Relaxed structures from a DFT study of SiF2CH3 adsorbed on Si-terminated Mo5Si3(110)

They can include metastable forms and reference structures, such as a clean host or a free molecule. Learned potentials proposed many of the starting structures, and made any amorphous part.

A slab (CF2H3Mo30Si25), relaxed in rev-vdW-DF2 with the first 21 atoms held:
61
Lattice="10.0396 0 0 -0.743 10.012 0 0 0 25" pbc="T T F"
Si 9.141 0.834 6
Si 7.344 2.503 6
Si 5.547 4.172 6
Si 3.75 5.84 6
Si 1.953 7.509 6
Si 0.156 9.178 6
Mo 6.842 0.161 7.01
Mo 1.4 1.508 7.01
Mo 3.248 3.498 7.01
Mo 7.846 4.845 7.01
Mo -0.346 6.835 7.01
Mo 4.251 8.183 7.01
Si 4.121 0.834 7.129
Si 0.527 4.172 7.129
Si 6.973 7.509 7.129
Mo 8.93 2.409 8.058
Mo 5.758 2.597 8.058
Mo 5.335 5.746 8.058
Mo 2.164 5.935 8.058
Mo 1.741 9.083 8.058
Mo 8.61 9.272 8.058
Mo 5 0.012 9.423
Si 0.78 0.841 9.4
Si 7.468 0.833 9.378
Mo 3.232 1.653 9.449
Mo 1.41 3.346 9.448
Si 3.863 4.159 9.384
Si 7.226 4.164 9.378
Mo -0.358 4.987 9.423
Mo 7.848 6.682 9.428
Si 0.278 7.509 9.378
Si 3.618 7.514 9.379
Mo 6.083 8.322 9.428
Mo 8.964 2.399 10.746
Mo 5.734 2.585 10.717
Mo 5.332 5.744 10.716
Mo 2.153 5.91 10.718
Mo 1.728 9.117 10.745
Mo 8.584 9.243 10.703
Mo 6.804 0.133 11.721
Mo 7.85 4.835 11.734
Mo -0.37 6.797 11.72
Mo 4.239 8.183 11.737
Si 4.131 0.822 11.814
Si 0.515 4.184 11.816
Si 6.961 7.497 11.843
Mo 1.386 1.494 11.871
Mo 3.256 3.509 11.862
Si 7.333 2.477 12.733
Si 1.927 7.495 12.734
Si 9.079 0.757 12.761
Si 5.58 4.171 12.754
Si 3.744 5.868 12.759
Si 0.086 9.113 12.764
F 1.573 1.754 14.219
Si 2.739 2.984 14.262
H 4.565 1.486 15.039
F 1.914 4.124 15.075
C 3.983 2.309 15.481
H 4.685 3.096 15.795
H 3.459 1.932 16.374

A slab (CF2H3Mo30Si25), relaxed in rev-vdW-DF2 with the first 21 atoms held:
61
Lattice="10.0396 0 0 -0.743 10.012 0 0 0 25" pbc="T T F"
Si 9.141 0.834 6
Si 7.344 2.503 6
Si 5.547 4.172 6
Si 3.75 5.84 6
Si 1.953 7.509 6
Si 0.156 9.178 6
Mo 6.842 0.161 7.01
Mo 1.4 1.508 7.01
Mo 3.248 3.498 7.01
Mo 7.846 4.845 7.01
Mo -0.346 6.835 7.01
Mo 4.251 8.183 7.01
Si 4.121 0.834 7.129
Si 0.527 4.172 7.129
Si 6.973 7.509 7.129
Mo 8.93 2.409 8.058
Mo 5.758 2.597 8.058
Mo 5.335 5.746 8.058
Mo 2.164 5.935 8.058
Mo 1.741 9.083 8.058
Mo 8.61 9.272 8.058
Mo 5 0.012 9.422
Si 0.781 0.84 9.401
Si 7.468 0.833 9.378
Mo 3.233 1.654 9.448
Mo 1.41 3.346 9.449
Si 3.862 4.16 9.384
Si 7.226 4.164 9.379
Mo -0.358 4.987 9.423
Mo 7.849 6.682 9.428
Si 0.278 7.509 9.378
Si 3.618 7.514 9.378
Mo 6.083 8.321 9.428
Mo 8.964 2.398 10.745
Mo 5.735 2.585 10.718
Mo 5.334 5.743 10.716
Mo 2.154 5.91 10.717
Mo 1.729 9.117 10.747
Mo 8.583 9.244 10.703
Mo 6.806 0.134 11.72
Mo 7.848 4.834 11.737
Mo -0.37 6.795 11.721
Mo 4.241 8.187 11.733
Si 4.134 0.823 11.815
Si 0.515 4.181 11.814
Si 6.961 7.497 11.843
Mo 1.388 1.493 11.871
Mo 3.259 3.507 11.863
Si 7.332 2.476 12.734
Si 1.928 7.497 12.734
Si 9.081 0.76 12.764
Si 5.575 4.168 12.759
Si 3.747 5.874 12.754
Si 0.083 9.11 12.761
F 1.632 1.7 14.219
Si 2.784 2.943 14.262
F 3.979 2.187 15.063
H 1.172 4.656 15.067
C 2.042 4.133 15.495
H 2.782 4.889 15.796
H 1.72 3.583 16.393

A slab (CF2H3Mo30Si25), relaxed in rev-vdW-DF2 with the first 21 atoms held:
61
Lattice="10.0396 0 0 -0.743 10.012 0 0 0 25" pbc="T T F"
Si 9.141 0.834 6
Si 7.344 2.503 6
Si 5.547 4.172 6
Si 3.75 5.84 6
Si 1.953 7.509 6
Si 0.156 9.178 6
Mo 6.842 0.161 7.01
Mo 1.4 1.508 7.01
Mo 3.248 3.498 7.01
Mo 7.846 4.845 7.01
Mo -0.346 6.835 7.01
Mo 4.251 8.183 7.01
Si 4.121 0.834 7.129
Si 0.527 4.172 7.129
Si 6.973 7.509 7.129
Mo 8.93 2.409 8.058
Mo 5.758 2.597 8.058
Mo 5.335 5.746 8.058
Mo 2.164 5.935 8.058
Mo 1.741 9.083 8.058
Mo 8.61 9.272 8.058
Mo 5.004 0.021 9.438
Si 0.773 0.814 9.379
Si 7.482 0.817 9.381
Mo 3.244 1.654 9.427
Mo 1.404 3.345 9.426
Si 3.871 4.171 9.377
Si 7.221 4.175 9.377
Mo -0.349 4.997 9.426
Mo 7.852 6.691 9.427
Si 0.281 7.53 9.381
Si 3.613 7.526 9.381
Mo 6.091 8.322 9.438
Mo 8.941 2.439 10.709
Mo 5.742 2.58 10.725
Mo 5.352 5.761 10.724
Mo 2.151 5.907 10.712
Mo 1.758 9.111 10.777
Mo 8.595 9.25 10.779
Mo 6.832 0.161 11.735
Mo 1.407 1.56 11.711
Mo 3.242 3.483 11.734
Mo 7.854 4.86 11.733
Mo -0.35 6.784 11.715
Mo 4.266 8.183 11.733
Si 4.115 0.837 11.848
Si 0.527 4.171 11.849
Si 6.979 7.506 11.848
Si 9.146 0.901 12.733
Si 7.342 2.51 12.747
Si 3.755 5.832 12.747
Si 1.955 7.45 12.733
Si 5.548 4.17 12.752
Si 0.157 9.165 12.829
Si 0.357 9.3 15.18
H 2.37 1.385 15.43
H 2.72 9.991 15.353
C 2.509 0.345 15.759
F 0.506 7.828 15.813
F 9.014 9.871 15.783
H 2.563 0.323 16.858

A slab (CF2H3Mo30Si25), relaxed in rev-vdW-DF2 with the first 21 atoms held:
61
Lattice="10.0396 0 0 -0.743 10.012 0 0 0 25" pbc="T T F"
Si 9.141 0.834 6
Si 7.344 2.503 6
Si 5.547 4.172 6
Si 3.75 5.84 6
Si 1.953 7.509 6
Si 0.156 9.178 6
Mo 6.842 0.161 7.01
Mo 1.4 1.508 7.01
Mo 3.248 3.498 7.01
Mo 7.846 4.845 7.01
Mo -0.346 6.835 7.01
Mo 4.251 8.183 7.01
Si 4.121 0.834 7.129
Si 0.527 4.172 7.129
Si 6.973 7.509 7.129
Mo 8.93 2.409 8.058
Mo 5.758 2.597 8.058
Mo 5.335 5.746 8.058
Mo 2.164 5.935 8.058
Mo 1.741 9.083 8.058
Mo 8.61 9.272 8.058
Mo 5.002 0.021 9.438
Si 0.773 0.814 9.381
Si 7.481 0.818 9.381
Mo 3.241 1.653 9.427
Mo 1.403 3.346 9.426
Si 3.872 4.169 9.377
Si 7.223 4.172 9.377
Mo -0.35 4.998 9.426
Mo 7.85 6.689 9.426
Si 0.281 7.529 9.379
Si 3.611 7.526 9.381
Mo 6.09 8.323 9.438
Mo 8.943 2.436 10.712
Mo 5.742 2.582 10.724
Mo 5.351 5.763 10.725
Mo 2.152 5.904 10.708
Mo 1.756 9.105 10.779
Mo 8.593 9.244 10.777
Mo 6.828 0.161 11.733
Mo 1.404 1.559 11.715
Mo 3.24 3.483 11.733
Mo 7.852 4.86 11.734
Mo -0.353 6.783 11.711
Mo 4.262 8.182 11.734
Si 4.115 0.837 11.848
Si 0.527 4.172 11.849
Si 6.978 7.506 11.848
Si 9.139 0.893 12.734
Si 7.338 2.511 12.747
Si 3.752 5.833 12.747
Si 1.948 7.442 12.732
Si 5.545 4.173 12.752
Si 0.153 9.191 12.829
Si -0.055 9.043 15.179
H 7.616 8.368 15.338
H 8.699 6.954 15.418
C 8.566 7.994 15.748
F 0.548 0.502 15.818
F 1.321 8.459 15.784
H 8.505 8.015 16.847

A slab (CF2H3Mo30Si25), relaxed in rev-vdW-DF2 with the first 21 atoms held:
61
Lattice="10.0396 0 0 -0.743 10.012 0 0 0 25" pbc="T T F"
Si 9.141 0.834 6
Si 7.344 2.503 6
Si 5.547 4.172 6
Si 3.75 5.84 6
Si 1.953 7.509 6
Si 0.156 9.178 6
Mo 6.842 0.161 7.01
Mo 1.4 1.508 7.01
Mo 3.248 3.498 7.01
Mo 7.846 4.845 7.01
Mo -0.346 6.835 7.01
Mo 4.251 8.183 7.01
Si 4.121 0.834 7.129
Si 0.527 4.172 7.129
Si 6.973 7.509 7.129
Mo 8.93 2.409 8.058
Mo 5.758 2.597 8.058
Mo 5.335 5.746 8.058
Mo 2.164 5.935 8.058
Mo 1.741 9.083 8.058
Mo 8.61 9.272 8.058
Mo 5 0.012 9.423
Si 0.78 0.841 9.4
Si 7.468 0.833 9.378
Mo 3.233 1.653 9.449
Mo 1.41 3.346 9.448
Si 3.863 4.16 9.384
Si 7.226 4.164 9.378
Mo -0.358 4.987 9.422
Mo 7.848 6.682 9.428
Si 0.278 7.509 9.378
Si 3.618 7.514 9.379
Mo 6.083 8.322 9.428
Mo 8.964 2.399 10.747
Mo 5.734 2.586 10.717
Mo 5.332 5.744 10.716
Mo 2.153 5.91 10.718
Mo 1.728 9.117 10.745
Mo 8.584 9.243 10.703
Mo 6.803 0.134 11.721
Mo 7.85 4.835 11.733
Mo -0.37 6.797 11.72
Mo 4.24 8.183 11.737
Si 4.131 0.822 11.814
Si 0.514 4.184 11.815
Si 6.961 7.497 11.843
Mo 1.386 1.495 11.871
Mo 3.256 3.509 11.862
Si 7.333 2.477 12.734
Si 1.927 7.495 12.734
Si 9.078 0.757 12.761
Si 5.58 4.171 12.754
Si 3.744 5.868 12.76
Si 0.086 9.112 12.764
F 1.572 1.754 14.219
Si 2.729 2.993 14.261
H 4.563 1.516 15.062
F 1.89 4.131 15.063
C 3.971 2.337 15.493
H 4.664 3.133 15.804
H 3.444 1.964 16.385
